Relaxed surfaces of PdNi2 (I41/amd)

Miller indices refer to the conventional cell with roughly a = 3.6 Å, c = 22.0 Å. A slab's termination, or an adsorbate's site, needn't be the most stable one. Unless it was free, the lattice is the bulk crystal's, which may come from another functional.

A (001) slab (8 Ni and 4 Pd atoms, net moment 7.9 μB), relaxed in r2SCAN:
12
Lattice="3.642 0 0 0 3.642 0 0 0 23.3272" pbc="T T F"
Pd 0 0.91 7.105
Ni 1.821 2.731 7.324
Ni 1.821 0.91 8.907
Ni 0 2.731 8.905
Pd 0 0.91 10.687
Ni 1.821 2.731 10.695
Ni 1.821 0.91 12.633
Pd 0 2.731 12.641
Ni 0 0.91 14.422
Ni 1.821 2.731 14.42
Ni 1.821 0.91 16.003
Pd 0 2.731 16.222

A (116) slab (40 Ni and 20 Pd atoms, net moment 42.4 μB), relaxed in r2SCAN:
60
Lattice="5.1506 0 0 0 13.4378 0 0 0 22.7803" pbc="T T F"
Pd 0.658 4.784 7.104
Pd 4.493 11.503 7.104
Pd 3.181 0.421 7.154
Ni 1.887 2.585 7.234
Ni 4.536 2.587 7.223
Ni 3.226 4.833 7.212
Pd 1.97 7.14 7.154
Ni 0.615 9.306 7.223
Ni 3.263 9.304 7.234
Ni 1.924 11.552 7.212
Ni 0.63 0.454 7.256
Ni 4.521 7.172 7.256
Ni 0.655 3.341 9.24
Ni 4.496 10.06 9.24
Ni 1.931 1.126 9.277
Ni 4.489 1.124 9.264
Pd 3.224 3.335 9.285
Pd 4.536 5.645 9.317
Ni 1.946 5.656 9.271
Ni 0.662 7.843 9.264
Ni 3.219 7.845 9.277
Pd 1.927 10.054 9.285
Pd 0.615 12.364 9.317
Ni 3.204 12.375 9.271
Pd 0.642 1.842 11.33
Ni 3.217 1.84 11.348
Ni 1.934 8.559 11.348
Pd 4.509 8.561 11.33
Ni 4.509 4.195 11.432
Ni 0.643 6.377 11.414
Ni 3.218 6.376 11.366
Ni 0.642 10.914 11.432
Ni 1.933 13.095 11.366
Ni 4.508 13.096 11.414
Pd 1.933 4.193 11.45
Pd 3.217 10.912 11.45
Ni 0.629 0.379 13.509
Pd 3.19 0.39 13.463
Ni 1.921 2.694 13.54
Pd 4.502 2.699 13.495
Ni 0.644 4.908 13.503
Ni 3.237 4.91 13.517
Pd 1.96 7.108 13.463
Ni 4.522 7.098 13.509
Pd 0.648 9.418 13.495
Ni 3.23 9.412 13.54
Ni 1.913 11.629 13.517
Ni 4.506 11.627 13.503
Ni 0.688 3.45 15.546
Ni 1.946 5.581 15.524
Ni 4.463 10.169 15.546
Ni 3.205 12.3 15.524
Ni 4.5 1.201 15.568
Ni 3.19 3.448 15.557
Pd 4.545 5.614 15.626
Ni 0.651 7.92 15.568
Ni 1.96 10.167 15.557
Pd 0.606 12.332 15.626
Pd 1.917 1.251 15.676
Pd 3.233 7.97 15.676

A (118) slab (48 Ni and 24 Pd atoms, net moment 50.2 μB), relaxed in r2SCAN:
72
Lattice="5.1506 0 0 2.5753 15.0664 0 0 0 25.164" pbc="T T F"
Pd 3.224 10.054 7.155
Ni 5.802 10.239 7.289
Ni 4.522 12.243 7.499
Ni 7.093 12.235 7.497
Pd 5.815 14.397 7.679
Ni 3.237 14.441 7.796
Pd 4.551 1.644 8.036
Ni 1.949 1.657 8.149
Ni 0.691 3.769 8.408
Ni 3.195 3.771 8.397
Pd 1.926 5.948 8.569
Ni 4.509 5.977 8.67
Pd 5.738 8.235 8.845
Ni 3.191 8.282 9.005
Ni 1.945 10.433 9.306
Ni 4.48 10.438 9.308
Pd 3.237 12.655 9.65
Ni 5.813 12.662 9.58
Ni 7.105 14.959 9.94
Pd 4.547 14.938 10.006
Ni 0.644 2.054 10.236
Ni 3.243 2.059 10.223
Ni 1.929 4.263 10.5
Pd 4.506 4.251 10.534
Ni 5.794 6.536 10.855
Pd 3.2 6.565 10.862
Ni 1.893 8.714 11.12
Ni 4.519 8.708 11.121
Pd 5.782 10.9 11.426
Ni 3.21 10.878 11.467
Ni 4.507 13.205 11.894
Pd 7.073 13.215 11.867
Ni 0.641 0.314 12.122
Ni 3.223 0.311 12.176
Pd 1.939 2.484 12.354
Ni 4.511 2.464 12.393
Ni 3.215 4.779 12.771
Pd 5.787 4.759 12.81
Ni 1.934 6.929 13.042
Ni 4.503 6.932 12.988
Pd 3.228 9.095 13.297
Ni 5.794 9.105 13.27
Pd 4.519 11.409 13.738
Ni 7.091 11.432 13.697
Ni 3.257 13.596 14.044
Ni 5.782 13.602 14.043
Ni 1.932 0.707 14.309
Pd 4.526 0.678 14.302
Pd 3.22 2.992 14.63
Ni 0.646 2.98 14.664
Ni 1.931 5.189 14.928
Ni 4.483 5.184 14.941
Ni 3.196 7.351 15.224
Pd 5.754 7.371 15.158
Pd 1.914 9.655 15.514
Ni 4.488 9.648 15.584
Ni 3.206 11.877 15.858
Ni 5.821 11.872 15.856
Ni 7.111 14.028 16.159
Pd 4.563 14.075 16.319
Ni 3.216 1.266 16.494
Pd 0.649 1.295 16.595
Ni 1.884 3.474 16.756
Ni 4.531 3.473 16.767
Ni 5.777 5.586 17.015
Pd 3.175 5.599 17.128
Ni 1.914 7.869 17.368
Pd 4.486 7.913 17.485
Ni 3.208 10.074 17.667
Ni 5.779 10.067 17.665
Ni 4.499 12.07 17.875
Pd 7.077 12.256 18.009

A (114) slab (40 Ni and 20 Pd atoms, net moment 41.3 μB), relaxed in r2SCAN with the first 24 atoms held:
60
Lattice="5.1506 0 0 2.5753 12.1414 0 0 0 25.5285" pbc="T T F"
Ni 1.931 0.58 10.64
Ni 4.507 0.575 10.638
Ni 3.219 10.57 11.055
Pd 5.794 10.565 11.052
Pd 1.931 8.255 11.392
Ni 4.507 8.251 11.39
Ni 3.219 6.099 11.804
Ni 5.794 6.104 11.807
Pd 4.507 3.948 12.218
Ni 1.931 3.953 12.221
Ni 0.644 1.634 12.556
Pd 3.219 1.638 12.558
Ni 4.507 11.624 12.97
Ni 7.082 11.629 12.973
Pd 3.219 9.473 13.384
Ni 5.794 9.477 13.387
Ni 1.931 7.158 13.722
Pd 4.507 7.163 13.724
Ni 3.219 5.012 14.139
Ni 5.794 5.007 14.136
Pd 1.931 2.856 14.55
Ni 4.507 2.86 14.553
Pd 0.644 0.546 14.89
Ni 3.219 0.541 14.888
Ni 3.141 8.196 7.351
Ni 5.911 8.2 7.352
Pd 4.55 6.097 7.516
Ni 1.947 6.102 7.597
Pd 3.231 3.802 7.874
Ni 5.8 3.856 7.964
Ni 1.978 1.67 8.368
Ni 4.462 1.672 8.369
Pd 3.181 11.697 8.674
Ni 5.793 11.721 8.742
Pd 4.517 9.444 9.009
Ni 7.086 9.463 9.045
Ni 3.243 7.223 9.478
Ni 5.792 7.217 9.469
Pd 1.951 5.044 9.91
Ni 4.517 5.037 9.871
Ni 3.226 2.746 10.223
Pd 0.651 2.746 10.255
Ni 4.516 10.529 15.305
Ni 7.082 10.525 15.311
Ni 3.232 8.362 15.718
Pd 5.809 8.353 15.679
Ni 4.522 6.037 16.088
Pd 1.954 6.052 16.054
Ni 3.24 3.847 16.46
Ni 5.808 3.851 16.464
Ni 1.943 1.661 16.843
Pd 4.515 1.722 16.946
Ni 3.22 11.534 17.189
Pd 5.771 11.561 17.261
Ni 4.466 9.44 17.572
Ni 7.132 9.417 17.58
Ni 5.787 7.227 17.979
Pd 3.245 7.296 18.072
Ni 1.968 4.977 18.23
Pd 4.571 4.933 18.353
